Relaxed structures: InP/Hg0.25Cd0.1875Mg0.5625S on InP(110)

Each layer is strained to the substrate's lattice, and an alloy is one quasirandom cell.

Bulk Hg0.25Cd0.1875Mg0.5625S, strained in its (110) plane (3 Cd, 4 Hg, 9 Mg and 16 S atoms), relaxed in r2SCAN+rVV10:
32
Lattice="8.3226 0 0 0 11.77 0 0 0 7.9528" pbc="T T T"
S 2.114 4.582 0.983
Mg 0 5.873 1.009
Mg 4.211 5.907 1.02
S 6.133 10.245 0.998
Hg 8.288 11.648 1.018
Mg 4.162 11.749 0.996
S 6.253 4.498 1.052
S 2.159 10.306 1.06
S 8.303 7.469 2.897
S 4.267 1.441 2.969
S 8.278 1.557 2.986
Hg 2.138 2.909 2.965
Mg 6.241 2.944 2.956
S 4.147 7.391 2.983
Mg 2.081 8.782 2.982
Mg 6.199 8.785 2.981
S 6.144 4.435 4.903
Mg 4.164 5.913 4.945
S 2.156 10.289 4.919
Mg 4.163 11.742 4.945
S 2.139 4.515 4.985
Hg 8.278 5.889 4.95
S 6.147 10.239 4.968
Hg 8.299 11.661 4.965
S 4.156 1.398 6.952
S 8.317 1.511 6.97
Cd 2.106 2.934 6.984
Cd 6.207 2.943 6.972
S 4.249 7.321 6.959
S 8.273 7.413 7.036
Cd 2.126 8.766 6.973
Mg 6.232 8.802 6.961

A superlattice of the two layers (6 Cd, 8 Hg, 32 In, 18 Mg, 32 P and 32 S atoms), relaxed in r2SCAN:
128
Lattice="8.3226 0 0 0 11.77 0 0 0 32.5509" pbc="T T T"
P 2.081 4.487 1.046
P 6.244 4.469 1.043
P 6.243 10.304 0.974
In 4.17 5.908 1.126
In 8.317 5.915 1.125
P 2.081 10.363 1.056
In 4.186 11.763 1.119
In 8.298 11.767 1.126
P 0 1.568 3.126
P 4.165 1.57 3.116
In 2.081 3.045 3.133
In 6.246 3.044 3.141
P 4.166 7.464 3.132
P 8.32 7.46 3.141
In 2.08 8.929 3.144
In 6.245 8.946 3.114
In 0.001 0.096 5.209
In 4.163 0.1 5.207
P 2.083 4.507 5.219
P 6.242 4.509 5.224
In 0.001 5.979 5.219
In 4.162 5.981 5.209
P 2.083 10.396 5.227
P 6.243 10.396 5.211
P 0.001 1.571 7.284
P 4.162 1.566 7.294
In 2.083 3.039 7.298
In 6.241 3.039 7.302
P 0.001 7.452 7.297
P 4.163 7.451 7.29
In 2.083 8.923 7.303
In 6.242 8.923 7.292
In 0.001 0.093 9.355
In 4.163 0.093 9.377
P 2.082 4.513 9.374
P 6.243 4.511 9.381
In 0 5.984 9.381
In 4.164 5.983 9.373
P 2.082 10.394 9.382
P 6.244 10.393 9.374
P 0.001 1.564 11.429
In 2.084 3.034 11.445
P 4.164 7.458 11.449
P 4.163 1.558 11.462
In 6.241 3.035 11.457
P 0.001 7.453 11.461
In 2.082 8.927 11.466
In 6.243 8.929 11.46
In 0.003 0.078 13.494
P 2.086 4.523 13.513
P 6.24 4.522 13.53
In 4.162 6.005 13.541
In 4.162 0.113 13.566
In 0.002 6.002 13.561
P 2.089 10.389 13.559
P 6.237 10.393 13.554
P 0.005 1.603 15.53
In 2.136 2.986 15.528
In 6.192 2.978 15.541
In 6.239 8.806 15.548
In 2.089 8.806 15.558
P 4.161 1.487 15.709
P 0.001 7.377 15.686
P 4.166 7.361 15.677
Hg 8.311 0.028 17.409
S 2.09 4.468 17.612
S 6.239 4.41 17.683
Mg 4.175 5.827 17.682
Mg 8.313 5.814 17.669
S 2.13 10.245 17.677
S 6.187 10.229 17.679
Mg 4.164 11.662 17.678
S 8.254 1.457 19.628
Hg 2.115 2.766 19.618
Mg 6.231 2.844 19.611
S 4.16 7.307 19.639
S 8.316 7.381 19.555
Mg 2.093 8.695 19.593
Mg 6.222 8.7 19.609
S 4.266 1.343 19.656
S 6.144 4.352 21.534
S 2.164 10.193 21.533
S 2.157 4.426 21.602
Mg 4.175 5.835 21.602
Hg 8.291 5.79 21.602
S 6.144 10.131 21.606
Mg 4.173 11.638 21.62
Hg 8.296 11.555 21.582
S 4.154 1.304 23.607
S 8.315 1.411 23.596
Cd 2.1 2.842 23.605
Cd 6.207 2.849 23.602
S 4.242 7.227 23.61
Cd 2.12 8.678 23.592
Mg 6.224 8.702 23.598
S 8.265 7.322 23.677
S 6.24 4.411 25.634
S 2.087 4.487 25.563
Mg 4.182 5.798 25.607
Mg 8.306 5.795 25.601
S 2.162 10.212 25.636
S 6.135 10.152 25.574
Hg 8.291 11.565 25.611
Mg 4.166 11.65 25.596
Hg 2.13 2.808 27.543
Mg 6.226 2.864 27.539
S 8.311 7.384 27.484
Mg 2.097 8.682 27.549
Mg 6.208 8.691 27.544
S 4.267 1.351 27.559
S 8.259 1.47 27.588
S 4.156 7.292 27.567
S 6.139 4.354 29.475
Mg 4.166 5.827 29.537
Hg 8.29 5.763 29.509
S 6.142 10.144 29.521
S 2.167 10.205 29.463
Mg 4.171 11.647 29.528
S 2.152 4.42 29.562
Hg 8.304 11.549 29.553
S 4.158 1.351 31.5
S 4.216 7.295 31.523
Mg 6.228 8.748 31.534
S 8.317 1.419 31.567
Cd 2.097 2.907 31.628
Cd 6.216 2.92 31.601
S 8.279 7.365 31.574
Cd 2.108 8.816 31.618
